Relaxed point defects in Ti2Sn3O10 (Cmm2)

Each is one defect in a periodic cell, named by the atoms that it adds and removes. Nearby atoms may have rearranged, and its site needn't be the most stable one. Unless it was free, the lattice is the bulk crystal's, which may come from another functional.

Cu in place of one Ti atom (CuO80Sn24Ti15, charge +1), loosely relaxed in r2SCAN:
120
Lattice="6.6335 -6.6432 0 -6.6335 -6.6432 0 0 0 -15.5515" pbc="T T T"
O 0 -12.048 -14.039
Sn 0 -9.97 -14.036
O -3.31 -8.726 -14.038
O 3.31 -8.726 -14.038
O 0.001 -7.892 -14.039
Sn -3.317 -6.648 -14.037
Sn 3.317 -6.648 -14.037
O 0 -5.402 -14.041
O -3.323 -4.571 -14.038
O 3.325 -4.57 -14.037
Sn 0.001 -3.326 -14.038
O 0.001 -1.251 -14.041
O -1.344 -9.971 -12.489
O 1.346 -9.972 -12.49
O -4.663 -6.657 -12.495
O 4.664 -6.659 -12.495
O -1.969 -6.638 -12.496
Ti 0.001 -6.647 -12.538
O 1.97 -6.637 -12.495
Ti -3.319 -3.329 -12.549
O -1.352 -3.326 -12.495
O 1.353 -3.327 -12.494
Ti 3.321 -3.328 -12.55
Ti 0.001 -0.005 -12.54
O 0 -12.023 -10.999
O -3.289 -8.702 -10.984
O 3.29 -8.702 -10.985
O 0 -7.919 -11.002
O 0 -5.375 -10.997
O -3.339 -4.594 -10.986
O 3.343 -4.594 -10.984
O 0.002 -1.28 -10.998
Sn 0.002 -9.972 -10.923
Sn -3.315 -6.648 -10.932
Sn 3.316 -6.648 -10.932
Sn -0.001 -3.327 -10.935
Sn -3.309 -9.969 -9.364
Sn 0 -6.653 -9.378
Sn -3.319 -3.325 -9.365
Sn 0 -0.009 -9.378
O -1.239 -9.971 -9.271
O 1.246 -9.964 -9.275
O -4.587 -6.657 -9.313
O 4.587 -6.659 -9.313
O -2.045 -6.635 -9.313
O 2.045 -6.634 -9.313
O -1.272 -3.32 -9.314
O 1.274 -3.323 -9.314
O 0 -11.972 -7.763
Cu 0.002 -9.972 -7.819
O -3.315 -8.64 -7.769
O 3.314 -8.639 -7.767
O 0.001 -7.957 -7.76
Ti -3.317 -6.652 -7.804
Ti 3.319 -6.652 -7.804
O -0.002 -5.317 -7.767
O -3.319 -4.65 -7.767
O 3.32 -4.65 -7.767
Ti 0.007 -3.35 -7.815
O 0.001 -1.32 -7.757
O -1.302 -9.967 -6.409
O 1.296 -9.969 -6.411
O -4.636 -6.651 -6.38
O 4.636 -6.652 -6.379
O -1.993 -6.641 -6.38
O 1.992 -6.639 -6.381
Ti -3.304 -3.331 -6.357
O -1.334 -3.325 -6.384
O 1.331 -3.326 -6.386
Ti 3.314 -3.331 -6.355
Ti 0.001 -13.271 -6.344
Ti 0 -6.688 -6.333
O 0 -12.028 -4.811
Sn 0.002 -9.975 -4.81
O -3.287 -8.704 -4.828
O 3.283 -8.704 -4.828
O 0.001 -7.913 -4.813
Sn -3.315 -6.648 -4.797
Sn 3.314 -6.648 -4.797
O -0.001 -5.371 -4.815
O -3.345 -4.591 -4.828
O 3.344 -4.591 -4.827
Sn 0.001 -3.327 -4.798
O 0.001 -1.281 -4.818
O -1.285 -9.968 -3.198
O 1.285 -9.969 -3.197
O -4.603 -6.661 -3.19
O 4.603 -6.663 -3.191
O -2.029 -6.639 -3.19
Sn 0 -6.633 -3.171
O 2.028 -6.637 -3.189
Sn -3.322 -3.326 -3.177
O -1.294 -3.325 -3.191
O 1.294 -3.327 -3.191
Sn 3.322 -3.326 -3.177
Sn 0 -0.016 -3.174
Sn -0.001 -9.969 -1.59
Sn -3.316 -6.648 -1.587
Sn 3.317 -6.648 -1.586
Sn -0.001 -3.326 -1.588
O -0.001 -12.024 -1.538
O -3.311 -8.701 -1.535
O 3.311 -8.701 -1.535
O 0 -7.914 -1.536
O -0.001 -5.374 -1.53
O -3.322 -4.595 -1.537
O 3.324 -4.595 -1.537
O 0 -1.277 -1.531
O -1.347 -9.969 -0.026
O 1.347 -9.97 -0.027
Ti 0 -6.651 -0.007
O -4.664 -6.649 -0.026
O -1.969 -6.647 -0.025
O 1.97 -6.646 -0.025
O 4.665 -6.65 -0.026
Ti -3.318 -3.325 -0.016
O -1.35 -3.326 -0.025
O 1.351 -3.326 -0.026
Ti 3.318 -3.325 -0.017
Ti 0 -0.003 -0.01

Cu in place of one Ti atom (CuO80Sn24Ti15, charge -2, atomic moments summing to 1 μB), loosely relaxed in r2SCAN:
120
Lattice="6.6335 -6.6432 0 -6.6335 -6.6432 0 0 0 -15.5515" pbc="T T T"
Ti -3.315 -9.965 -15.546
Ti 3.314 -9.965 -15.545
O 0 -12.04 -14.044
Sn 0.001 -9.965 -14.025
O -3.312 -8.718 -14.044
O 3.313 -8.717 -14.048
O 0 -7.89 -14.044
Sn -3.318 -6.643 -14.037
Sn 3.315 -6.644 -14.038
O 0 -5.398 -14.048
O -3.321 -4.57 -14.048
O 3.321 -4.569 -14.044
Sn 0.002 -3.322 -14.029
O -0.001 -1.246 -14.048
Ti -0.002 -13.274 -12.519
Ti -3.311 -9.965 -12.513
O -1.342 -9.965 -12.49
O 1.345 -9.965 -12.493
Ti 3.315 -9.965 -12.511
Ti -0.001 -6.656 -12.518
O -4.664 -6.642 -12.505
O -1.97 -6.645 -12.506
O 1.97 -6.644 -12.505
O 4.663 -6.641 -12.506
O -1.347 -3.322 -12.501
O 1.35 -3.322 -12.5
O -0.001 -12.038 -11.014
O -3.32 -8.692 -11.019
O 3.327 -8.691 -11.027
O -0.001 -7.892 -11.014
O 0 -5.365 -11.02
O -3.306 -4.596 -11.026
O 3.314 -4.593 -11.018
O 0.001 -1.278 -11.02
Sn 0.005 -9.965 -10.89
Sn -3.318 -6.644 -10.935
Sn 3.315 -6.642 -10.933
Sn 0.003 -3.322 -10.918
Sn -3.298 -9.964 -9.363
O 1.307 -9.965 -9.362
Sn 3.309 -9.965 -9.367
Sn 0 -6.607 -9.366
Sn -0.001 -0.037 -9.366
O -1.288 -9.964 -9.346
O -4.586 -6.659 -9.333
O 4.584 -6.662 -9.334
O -2.05 -6.624 -9.333
O 2.047 -6.628 -9.333
O -1.286 -3.322 -9.336
O 1.29 -3.322 -9.331
O -0.007 -12.087 -7.759
Cu 0.005 -9.964 -7.837
O -3.313 -8.63 -7.766
O 3.314 -8.636 -7.764
O -0.007 -7.843 -7.758
Ti -3.317 -6.651 -7.79
Ti 3.316 -6.637 -7.785
O -0.002 -5.279 -7.786
O -3.32 -4.653 -7.764
O 3.321 -4.654 -7.766
O -0.002 -1.365 -7.786
Ti 0.006 -3.322 -7.735
Ti 0.001 -13.246 -6.369
Ti 3.229 -9.965 -6.35
O -4.632 -6.65 -6.371
Ti -0.007 -6.684 -6.369
O -2.008 -6.637 -6.367
O 2.002 -6.637 -6.372
O 4.625 -6.649 -6.368
O -1.338 -3.322 -6.368
O 1.328 -3.322 -6.369
Ti -3.218 -9.967 -6.332
O -1.365 -9.965 -6.314
O 1.346 -9.965 -6.34
O 0 -12.027 -4.8
Sn 0.008 -9.965 -4.821
O -3.331 -8.686 -4.785
O 3.317 -8.689 -4.786
O 0 -7.903 -4.8
Sn -3.323 -6.641 -4.788
Sn 3.311 -6.647 -4.787
O -0.003 -5.351 -4.78
O -3.318 -4.599 -4.786
O 3.303 -4.601 -4.785
Sn -0.003 -3.322 -4.792
O -0.004 -1.293 -4.78
O -1.288 -9.966 -3.185
O 1.285 -9.965 -3.18
O -4.609 -6.642 -3.168
O -2.032 -6.646 -3.17
Sn -0.004 -6.624 -3.181
O 2.025 -6.644 -3.167
O 4.601 -6.641 -3.17
Sn -3.318 -3.323 -3.172
O -1.293 -3.322 -3.158
O 1.29 -3.322 -3.158
Sn 3.316 -3.321 -3.171
Sn -0.004 -0.02 -3.181
Sn -0.004 -9.965 -1.593
Sn -3.319 -6.643 -1.583
Sn 3.315 -6.644 -1.581
Sn -0.001 -3.322 -1.579
O -0.002 -12.023 -1.532
O -3.313 -8.696 -1.52
O 3.313 -8.697 -1.521
O -0.002 -7.907 -1.532
O -0.002 -5.374 -1.517
O -3.321 -4.591 -1.521
O 3.321 -4.59 -1.52
O -0.002 -1.27 -1.518
O -1.344 -9.965 -0.021
O 1.341 -9.965 -0.024
O -4.665 -6.645 -0.023
O -1.971 -6.644 -0.024
Ti -0.002 -6.642 -0.002
O 1.969 -6.642 -0.024
O 4.663 -6.643 -0.024
O -1.347 -3.322 -0.018
O 1.348 -3.322 -0.019
Ti -0.001 -0.002 -0.003

Cu in place of one Ti atom (CuO80Sn24Ti15, charge -3), relaxed in r2SCAN:
120
Lattice="6.6335 -6.6432 0 -6.6335 -6.6432 0 0 0 -15.5515" pbc="T T T"
Ti -3.314 -9.964 -15.541
Ti -3.317 -3.321 -15.541
O -3.317 -8.711 -14.061
O 3.319 -8.711 -14.061
O 0.001 -5.398 -14.052
O -3.315 -4.575 -14.061
O 3.317 -4.575 -14.061
O 0 -1.245 -14.052
O 0 -12.039 -14.047
Sn 0.001 -9.964 -14.024
O 0 -7.89 -14.048
Sn -3.316 -6.643 -14.04
Sn 3.318 -6.643 -14.04
Sn 0.001 -3.321 -14.034
Ti 0.001 -13.277 -12.514
Ti -3.315 -9.965 -12.511
O -1.346 -9.965 -12.5
O 1.347 -9.965 -12.5
O -1.968 -6.65 -12.51
Ti 0.001 -6.652 -12.515
O 1.97 -6.65 -12.51
O -4.664 -6.636 -12.51
O 4.665 -6.636 -12.51
Ti -3.318 -3.322 -12.509
O -1.34 -3.321 -12.507
O 1.342 -3.321 -12.507
O 0.001 -12.039 -11.021
O -3.344 -8.688 -11.044
O 3.346 -8.688 -11.044
O 0 -7.89 -11.021
O 0.001 -5.369 -11.019
O -3.287 -4.598 -11.043
O 3.289 -4.598 -11.044
O 0 -1.273 -11.018
Sn 0.001 -9.964 -10.886
Sn -3.316 -6.643 -10.937
Sn 3.318 -6.643 -10.937
Sn 0.002 -3.321 -10.919
Sn -3.313 -9.964 -9.37
O -1.331 -9.965 -9.401
O 1.332 -9.964 -9.4
Sn 3.315 -9.964 -9.369
Sn 0.001 -6.627 -9.36
Sn 0.001 -0.016 -9.359
O -4.586 -6.651 -9.341
O 4.588 -6.65 -9.341
O -2.046 -6.635 -9.341
O 2.048 -6.635 -9.341
O -1.282 -3.321 -9.337
O 1.285 -3.321 -9.337
O 0.002 -12.041 -7.761
Cu -0.001 -9.965 -7.826
O -3.318 -8.626 -7.773
O 3.32 -8.626 -7.773
O 0.001 -7.885 -7.76
Ti -3.316 -6.642 -7.787
Ti 3.318 -6.644 -7.787
O 0.001 -5.294 -7.792
O -3.314 -4.66 -7.772
O 3.316 -4.659 -7.772
O 0.001 -1.348 -7.791
Ti 0 -3.322 -7.729
Ti 0.002 -13.22 -6.373
O -2.003 -6.65 -6.37
Ti 0.002 -6.708 -6.373
O 2.006 -6.65 -6.369
O -4.628 -6.635 -6.369
O 4.63 -6.635 -6.37
O -1.321 -3.321 -6.372
O 1.324 -3.321 -6.372
Ti -3.217 -9.964 -6.345
Ti 3.217 -9.964 -6.344
O -1.401 -9.964 -6.249
O 1.403 -9.964 -6.247
O 0.001 -12.023 -4.787
Sn 0 -9.964 -4.809
O -3.357 -8.677 -4.77
O 3.361 -8.677 -4.771
O 0 -7.906 -4.787
Sn -3.315 -6.643 -4.788
Sn 3.318 -6.642 -4.787
O 0.001 -5.352 -4.782
O -3.273 -4.608 -4.771
O 3.276 -4.608 -4.77
Sn 0.002 -3.321 -4.794
O 0.001 -1.29 -4.783
O -1.287 -9.965 -3.169
O 1.29 -9.964 -3.17
O -2.026 -6.655 -3.164
O 2.028 -6.656 -3.165
O -4.606 -6.63 -3.165
Sn 0.001 -6.618 -3.183
O 4.608 -6.63 -3.164
Sn -3.312 -3.321 -3.175
O -1.286 -3.321 -3.153
O 1.288 -3.321 -3.154
Sn 3.314 -3.321 -3.175
Sn 0.001 -0.023 -3.183
Sn 0.002 -9.965 -1.588
Sn -3.316 -6.643 -1.585
Sn 3.317 -6.642 -1.584
Sn 0.002 -3.321 -1.579
O 0.001 -12.023 -1.53
O -3.317 -8.695 -1.522
O 3.318 -8.695 -1.522
O 0.001 -7.906 -1.53
O 0.001 -5.374 -1.517
O -3.316 -4.59 -1.522
O 3.317 -4.59 -1.522
O 0.001 -1.268 -1.517
O -1.341 -9.965 -0.022
O 1.342 -9.965 -0.021
Ti -6.633 -6.641 -0.001
O -4.664 -6.641 -0.027
O -1.968 -6.644 -0.027
Ti 0.001 -6.645 -0.002
O 1.969 -6.644 -0.027
O 4.665 -6.641 -0.027
O -1.344 -3.322 -0.022
O 1.346 -3.321 -0.022

Cu in place of one Ti atom (CuO80Sn24Ti15, charge -1, atomic moments summing to 1.9 μB), loosely relaxed in r2SCAN:
120
Lattice="6.6335 -6.6432 0 -6.6335 -6.6432 0 0 0 -15.5515" pbc="T T T"
O 0.001 -12.042 -14.039
Sn 0.001 -9.964 -14.03
O -3.314 -8.719 -14.041
O 3.315 -8.719 -14.041
O 0.001 -7.887 -14.038
Sn -3.316 -6.643 -14.032
Sn 3.318 -6.643 -14.032
O 0.001 -5.398 -14.045
O -3.319 -4.567 -14.041
O 3.32 -4.566 -14.041
Sn 0.001 -3.321 -14.03
O 0.001 -1.245 -14.045
Ti -3.314 -9.965 -12.522
O -1.346 -9.964 -12.492
O 1.347 -9.965 -12.492
Ti 3.316 -9.965 -12.522
Ti -6.633 -6.641 -12.521
O -4.664 -6.645 -12.499
O -1.968 -6.641 -12.499
Ti 0.001 -6.645 -12.521
O 1.969 -6.641 -12.499
O 4.665 -6.645 -12.499
O -1.347 -3.321 -12.495
O 1.348 -3.321 -12.496
O 0.001 -12.026 -11.012
O -3.319 -8.693 -11.006
O 3.32 -8.693 -11.006
O 0.001 -7.904 -11.012
O 0.001 -5.373 -10.997
O -3.314 -4.593 -11.005
O 3.315 -4.593 -11.005
O 0.001 -1.27 -10.997
Sn 0.001 -9.965 -10.909
Sn -3.316 -6.643 -10.933
Sn 3.318 -6.643 -10.933
Sn 0.001 -3.321 -10.922
Sn 0.001 -13.277 -9.362
Sn -3.307 -9.964 -9.363
Sn 3.31 -9.964 -9.363
Sn 0.001 -6.652 -9.363
O -1.28 -9.965 -9.337
O 1.282 -9.964 -9.337
O -4.586 -6.645 -9.323
O -2.046 -6.64 -9.323
O 2.048 -6.641 -9.323
O 4.588 -6.645 -9.323
O -1.277 -3.321 -9.318
O 1.279 -3.321 -9.318
O 0.001 -11.968 -7.758
Cu 0.001 -9.964 -7.823
O -3.314 -8.636 -7.765
O 3.316 -8.636 -7.765
O 0.001 -7.961 -7.758
Ti -3.315 -6.643 -7.793
Ti 3.318 -6.643 -7.793
O 0.001 -5.325 -7.77
O 3.319 -4.65 -7.764
O -3.317 -4.65 -7.765
Ti 0.001 -3.321 -7.766
O 0.001 -1.318 -7.769
Ti 0.002 -13.245 -6.361
Ti 0.002 -6.684 -6.361
O -4.634 -6.64 -6.376
O -1.998 -6.645 -6.376
O 2 -6.645 -6.376
O 4.635 -6.64 -6.376
O -1.327 -3.321 -6.384
O 1.329 -3.321 -6.384
Ti -3.253 -9.965 -6.345
O -1.341 -9.965 -6.344
O 1.344 -9.964 -6.345
Ti 3.256 -9.965 -6.346
O 0.001 -12.025 -4.807
Sn 0.002 -9.964 -4.813
O -3.32 -8.691 -4.801
O 3.321 -8.691 -4.8
O 0.001 -7.904 -4.807
Sn -3.316 -6.643 -4.792
Sn 3.318 -6.643 -4.792
O 0.001 -5.366 -4.807
O -3.312 -4.595 -4.8
O 3.314 -4.595 -4.8
Sn 0.001 -3.321 -4.803
O 0.001 -1.276 -4.807
O -1.287 -9.964 -3.188
O 1.289 -9.964 -3.187
O -4.605 -6.643 -3.178
O -2.027 -6.642 -3.178
Sn 0.001 -6.627 -3.18
O 2.029 -6.642 -3.178
O 4.606 -6.643 -3.178
Sn -3.315 -3.321 -3.174
O -1.287 -3.321 -3.176
O 1.289 -3.321 -3.176
Sn 3.317 -3.321 -3.174
Sn 0.001 -0.015 -3.179
Sn 0.001 -9.964 -1.593
Sn -3.316 -6.643 -1.587
Sn 3.317 -6.642 -1.587
Sn 0.001 -3.321 -1.585
O 0.001 -12.021 -1.533
O -3.314 -8.696 -1.526
O 3.316 -8.696 -1.526
O 0.001 -7.907 -1.534
O 0.001 -5.373 -1.524
O -3.318 -4.59 -1.526
O 3.319 -4.59 -1.526
O 0.001 -1.269 -1.524
Ti -3.315 -9.964 -0.001
O -1.344 -9.964 -0.024
O 1.346 -9.965 -0.024
Ti -6.633 -6.642 -0.002
O -4.662 -6.642 -0.023
O -1.971 -6.643 -0.023
Ti 0 -6.644 -0.002
O 1.972 -6.643 -0.023
O 4.663 -6.642 -0.023
Ti -3.317 -3.321 -0.001
O -1.346 -3.321 -0.022
O 1.348 -3.321 -0.022

Cu in place of one Ti atom (CuO160Sn48Ti31, atomic moments summing to 2.8 μB), loosely relaxed in r2SCAN:
240
Lattice="0 13.2865 0 -13.267 6.6432 0 0 0 15.5515" pbc="T T T"
Ti -6.633 6.643 -0.001
Ti -3.317 9.965 -0.001
Ti -6.633 13.286 -0.001
Ti -9.949 16.608 -0.001
O 0 1.244 1.515
O -3.314 2.077 1.514
Sn -6.631 3.321 1.52
Sn 0 3.322 1.52
O -3.315 4.566 1.514
O -6.633 5.399 1.514
O 0 5.399 1.515
Sn -9.95 6.643 1.519
Sn -3.317 6.643 1.519
O -6.634 7.887 1.514
O 0 7.889 1.512
O -9.952 8.72 1.514
O -3.319 8.72 1.515
Sn -6.636 9.965 1.52
Sn 0 9.965 1.52
O -9.952 11.21 1.514
O -3.32 11.209 1.515
O -6.634 12.042 1.514
O 0 12.04 1.512
Sn -9.95 13.287 1.519
Sn -3.317 13.286 1.519
O -6.633 14.531 1.514
O -9.947 15.364 1.515
O -9.948 17.852 1.515
Ti -3.31 3.322 3.023
Ti -6.634 6.643 3.021
Ti 0 6.645 3.024
Ti -9.957 9.965 3.023
Ti -3.319 9.965 3.022
Ti -6.634 13.286 3.022
Ti 0 13.284 3.024
Ti -9.948 16.608 3.022
O -5.284 3.322 3.057
O -1.345 3.321 3.061
O -11.296 6.638 3.057
O -8.601 6.642 3.056
O -4.666 6.644 3.056
O -1.971 6.648 3.057
O -11.922 9.965 3.061
O -7.983 9.964 3.057
O -5.289 9.965 3.059
O -1.349 9.965 3.059
O -11.297 13.291 3.057
O -8.601 13.287 3.056
O -4.666 13.286 3.056
O -1.97 13.282 3.057
O -11.918 16.608 3.059
O -7.978 16.608 3.059
O 0.001 1.264 4.543
O -0.001 5.379 4.543
O -3.321 2.048 4.551
Sn -6.627 3.322 4.625
Sn 0 3.322 4.646
O -3.321 4.596 4.55
O -6.632 5.372 4.555
Sn -9.948 6.642 4.622
Sn -3.319 6.645 4.622
O -6.635 7.915 4.555
O 0.001 7.916 4.56
O -9.946 8.691 4.55
O -3.322 8.694 4.555
Sn -6.64 9.965 4.625
Sn 0 9.965 4.625
O -9.946 11.238 4.551
O -3.321 11.236 4.554
O -6.636 12.015 4.555
O -0.001 12.014 4.56
Sn -9.948 13.287 4.622
Sn -3.319 13.286 4.622
O -6.631 14.558 4.555
O -9.946 15.337 4.555
O -9.945 17.879 4.555
Sn 0 0.014 6.183
O -5.35 3.323 6.24
Sn -3.3 3.323 6.185
O -1.28 3.32 6.221
O -11.218 6.635 6.237
O -8.676 6.642 6.238
Sn -6.633 6.643 6.181
O -4.591 6.645 6.238
Sn 0 6.629 6.184
O -2.049 6.652 6.237
O -11.987 9.966 6.221
Sn -9.966 9.964 6.185
O -7.917 9.963 6.24
O -5.368 9.965 6.241
Sn -3.324 9.965 6.183
O -1.277 9.964 6.239
O -11.218 13.292 6.237
O -8.676 13.289 6.238
Sn -6.633 13.286 6.181
O -4.591 13.284 6.238
O -2.049 13.281 6.237
O -11.99 16.609 6.239
Sn -9.943 16.608 6.183
O -7.898 16.608 6.241
Cu 0 3.322 7.723
O -3.319 1.992 7.786
Ti -6.615 3.321 7.761
O -3.317 4.653 7.786
O -6.632 5.32 7.787
O -0.001 5.327 7.794
Ti -9.952 6.645 7.753
Ti -3.315 6.641 7.753
O -13.265 7.959 7.793
O -6.635 7.966 7.787
O 0 7.968 7.783
O -9.949 8.633 7.787
O -3.323 8.641 7.788
Ti -6.652 9.965 7.761
Ti 0 9.965 7.751
O -9.948 11.294 7.786
O -3.322 11.29 7.787
O -6.636 11.963 7.786
O 0 11.962 7.783
Ti -9.952 13.283 7.753
Ti -3.315 13.29 7.753
O -6.631 14.609 7.786
O -9.945 15.283 7.787
O -9.944 17.932 7.788
Ti 0.001 0.033 9.202
O -5.304 3.323 9.172
Ti -3.258 3.323 9.212
O -1.341 3.321 9.198
O -11.267 6.637 9.175
O -8.622 6.641 9.173
Ti -6.633 6.643 9.215
O -4.645 6.645 9.173
O -2 6.65 9.175
Ti 0 6.61 9.202
O -11.926 9.965 9.198
Ti -10.008 9.964 9.212
O -7.963 9.963 9.172
O -5.313 9.966 9.172
Ti -3.32 9.966 9.215
O -1.327 9.964 9.168
O -11.268 13.29 9.175
O -8.622 13.289 9.173
Ti -6.633 13.286 9.215
O -4.644 13.284 9.173
O -1.999 13.283 9.175
O -11.939 16.609 9.168
Ti -9.947 16.607 9.215
O -7.954 16.607 9.172
O 0.001 1.261 10.744
O -3.322 2.049 10.745
Sn 0 3.322 10.734
O -3.321 4.595 10.746
O -6.633 5.374 10.741
O -0.001 5.382 10.744
O -6.634 7.912 10.741
O 0.001 7.919 10.739
O -9.946 8.691 10.746
O -3.321 8.697 10.739
O -9.945 11.237 10.745
O -3.32 11.234 10.74
O -6.635 12.018 10.741
O -0.001 12.01 10.739
O -6.631 14.555 10.741
O -9.946 15.339 10.74
O -9.946 17.876 10.739
Sn -6.622 3.321 10.757
Sn -9.947 6.641 10.762
Sn -3.32 6.645 10.762
Sn -6.645 9.965 10.757
Sn 0 9.965 10.759
Sn -9.947 13.287 10.762
Sn -3.32 13.286 10.762
O -5.341 3.322 12.371
Sn -3.313 3.322 12.384
O -1.286 3.321 12.36
O -11.237 6.637 12.37
O -8.66 6.642 12.371
Sn -6.633 6.643 12.384
O -4.607 6.645 12.371
O -2.029 6.649 12.37
Sn 0.001 6.657 12.381
O -11.981 9.965 12.36
Sn -9.954 9.965 12.384
O -7.925 9.964 12.371
O -5.348 9.965 12.366
Sn -3.319 9.965 12.384
O -1.292 9.964 12.371
O -11.237 13.291 12.369
O -8.66 13.288 12.371
Sn -6.633 13.286 12.384
O -4.607 13.284 12.371
O -2.03 13.281 12.369
Sn 0 13.272 12.381
O -11.975 16.609 12.371
Sn -9.947 16.608 12.384
O -7.919 16.608 12.366
O 0.001 1.266 14.019
O -3.315 2.051 14.024
Sn -6.633 3.322 13.971
Sn 0 3.322 13.963
O -3.315 4.592 14.024
O -6.633 5.374 14.024
O 0 5.377 14.019
Sn -9.95 6.643 13.972
Sn -3.316 6.644 13.972
O -6.634 7.913 14.024
O 0.001 7.915 14.027
O -9.951 8.694 14.024
O -3.32 8.695 14.024
Sn -6.633 9.965 13.971
Sn 0 9.965 13.971
O -9.952 11.235 14.024
O -3.32 11.234 14.025
O -6.634 12.017 14.024
O 0 12.014 14.027
Sn -9.95 13.287 13.972
Sn -3.316 13.286 13.972
O -6.633 14.556 14.024
O -9.946 15.339 14.025
O -9.947 17.877 14.024
Ti 0 0.003 15.549
O -5.285 3.322 15.53
Ti -3.313 3.321 15.55
O -1.345 3.322 15.528
O -11.297 6.642 15.531
O -8.602 6.643 15.531
O -4.665 6.643 15.53
O -1.969 6.644 15.531
Ti 0 6.64 15.549
O -11.921 9.965 15.528
Ti -9.953 9.965 15.55
O -7.981 9.965 15.53
O -5.288 9.965 15.531
O -1.348 9.965 15.531
O -11.297 13.287 15.531
O -8.602 13.286 15.531
O -4.665 13.287 15.531
O -1.969 13.285 15.531
O -11.918 16.608 15.531
O -7.978 16.608 15.531
